Relaxed structures from a DFT study of these cases:
- perovskite SrHfO3 with 2 Ca for Sr in 8 formula units; one quasi-random cell, stress-free
- perovskite CaHfO3; stress-free

They can include metastable forms, forms that only their symmetry keeps from distorting, and reference structures, such as a clean host or a free molecule. Many lattices were held, and may come from another functional. Learned potentials proposed many of the starting structures, and made any amorphous part.

A crystal, started in the perovskite structure (CaHf4Sr3O12), loosely relaxed in PBEsol with the lattice free:
{"group": "Pm", "cell": {"a": 8.105, "b": 8.085, "c": 8.105, "beta": 90.78}, "sites": [["Ca", "1a", 0.0203, 0, 0.9773], ["Ca", "1a", 0.031, 0, 0.4891], ["Hf", "2c", 0.2522, 0.2477, 0.2526], ["Hf", "2c", 0.2524, 0.248, 0.7528], ["Hf", "2c", 0.7567, 0.2477, 0.7545], ["Hf", "2c", 0.7575, 0.2475, 0.2552], ["O", "1a", 0.1914, 0, 0.2196], ["O", "1a", 0.2775, 0, 0.8088], ["O", "1a", 0.7021, 0, 0.7278], ["O", "1a", 0.7916, 0, 0.3159], ["O", "1b", 0.2248, 0.5, 0.7071], ["O", "1b", 0.3006, 0.5, 0.2796], ["O", "1b", 0.7262, 0.5, 0.2062], ["O", "1b", 0.8026, 0.5, 0.7864], ["O", "2c", 0.0036, 0.1997, 0.7096], ["O", "2c", 0.0052, 0.2937, 0.2929], ["O", "2c", 0.2151, 0.2881, 0.0023], ["O", "2c", 0.2872, 0.2034, 0.5028], ["O", "2c", 0.5044, 0.2867, 0.7903], ["O", "2c", 0.5048, 0.2069, 0.2185], ["O", "2c", 0.7178, 0.292, 0.5048], ["O", "2c", 0.8009, 0.2017, 0.0055], ["Sr", "1a", 0.5197, 0, 0.4846], ["Sr", "1a", 0.5245, 0, 0.9889], ["Sr", "1b", 0.4833, 0.5, 0.0157], ["Sr", "1b", 0.4925, 0.5, 0.5224], ["Sr", "1b", 0.9824, 0.5, 0.5169], ["Sr", "1b", 0.9922, 0.5, 0.0284]]}

A crystal, started in the perovskite structure (CaHf4Sr3O12), relaxed in PBEsol with the lattice free:
{"group": "P2_1/m", "cell": {"a": 8.09, "b": 8.086, "c": 8.117, "beta": 90.76}, "sites": [["Ca", "2e", 0.4716, 0.25, 0.0134], ["Hf", "4f", 0.2515, 0.5, 0.2487], ["Hf", "4f", 0.2533, 0.5005, 0.7536], ["O", "2e", 0.1976, 0.75, 0.2286], ["O", "2e", 0.2199, 0.25, 0.7068], ["O", "2e", 0.2936, 0.75, 0.8057], ["O", "2e", 0.3081, 0.25, 0.272], ["O", "4f", 0.0012, 0.5445, 0.7166], ["O", "4f", 0.2129, 0.0424, 0.0008], ["O", "4f", 0.2895, 0.5345, 0.5016], ["O", "4f", 0.4983, 0.5516, 0.2038], ["Sr", "2e", 0.0135, 0.75, 0.9818], ["Sr", "2e", 0.0174, 0.75, 0.4861], ["Sr", "2e", 0.4867, 0.25, 0.524]]}

A crystal, started in the perovskite structure (CaHf4Sr3O12), relaxed in r2SCAN+rVV10 with the lattice free:
{"group": "P2_1/m", "cell": {"a": 8.096, "b": 8.096, "c": 8.123, "beta": 90.61}, "sites": [["Ca", "2e", 0.4728, 0.25, 0.0133], ["Hf", "4f", 0.2513, 0.5001, 0.2487], ["Hf", "4f", 0.2532, 0.5005, 0.7537], ["O", "2e", 0.1996, 0.75, 0.2296], ["O", "2e", 0.2201, 0.25, 0.7097], ["O", "2e", 0.2936, 0.75, 0.8029], ["O", "2e", 0.3057, 0.25, 0.2714], ["O", "4f", 0.0012, 0.543, 0.7172], ["O", "4f", 0.2133, 0.0403, 0.0009], ["O", "4f", 0.2888, 0.5326, 0.5016], ["O", "4f", 0.4983, 0.5499, 0.2041], ["Sr", "2e", 0.0127, 0.75, 0.9836], ["Sr", "2e", 0.0154, 0.75, 0.4868], ["Sr", "2e", 0.4876, 0.25, 0.5223]]}

A crystal, started in the perovskite structure (CaHf4Sr3O12), relaxed in LDA with the lattice free:
{"group": "P2_1/m", "cell": {"a": 8.019, "b": 8.013, "c": 8.051, "beta": 90.84}, "sites": [["Ca", "2e", 0.4691, 0.25, 0.014], ["Hf", "4f", 0.2516, 0.0001, 0.2488], ["Hf", "4f", 0.2535, 0.5007, 0.7539], ["O", "2e", 0.1958, 0.75, 0.2284], ["O", "2e", 0.2195, 0.25, 0.7052], ["O", "2e", 0.2948, 0.75, 0.8087], ["O", "2e", 0.3105, 0.25, 0.2729], ["O", "4f", 0.0012, 0.5459, 0.716], ["O", "4f", 0.2121, 0.0446, 0.0009], ["O", "4f", 0.2906, 0.5357, 0.5018], ["O", "4f", 0.4981, 0.5535, 0.2023], ["Sr", "2e", 0.0146, 0.75, 0.9807], ["Sr", "2e", 0.0185, 0.75, 0.4855], ["Sr", "2e", 0.4859, 0.25, 0.5257]]}

A crystal, started in the perovskite structure (CaHf4Sr3O12), loosely relaxed in PBEsol with the lattice free:
{"group": "Pmm2", "cell": {"a": 8.087, "b": 8.11, "c": 8.122}, "sites": [["Ca", "1c", 0.5, 0, 0.5013], ["Ca", "1c", 0.5, 0, 0.9559], ["Hf", "4i", 0.2499, 0.2502, 0.7484], ["Hf", "4i", 0.2546, 0.2458, 0.2487], ["O", "2e", 0.2024, 0, 0.2803], ["O", "2e", 0.3024, 0, 0.7111], ["O", "2f", 0.2164, 0.5, 0.7919], ["O", "2f", 0.2919, 0.5, 0.223], ["O", "2g", 0, 0.2016, 0.7848], ["O", "2g", 0, 0.2844, 0.212], ["O", "2h", 0.5, 0.2124, 0.3092], ["O", "2h", 0.5, 0.2972, 0.7218], ["O", "4i", 0.2125, 0.2796, 0.5008], ["O", "4i", 0.2945, 0.2095, 0.0003], ["Sr", "1a", 0, 0, 0.0221], ["Sr", "1a", 0, 0, 0.5143], ["Sr", "1b", 0, 0.5, 0.0022], ["Sr", "1b", 0, 0.5, 0.4774], ["Sr", "1d", 0.5, 0.5, 0.4822], ["Sr", "1d", 0.5, 0.5, 0.9783]]}
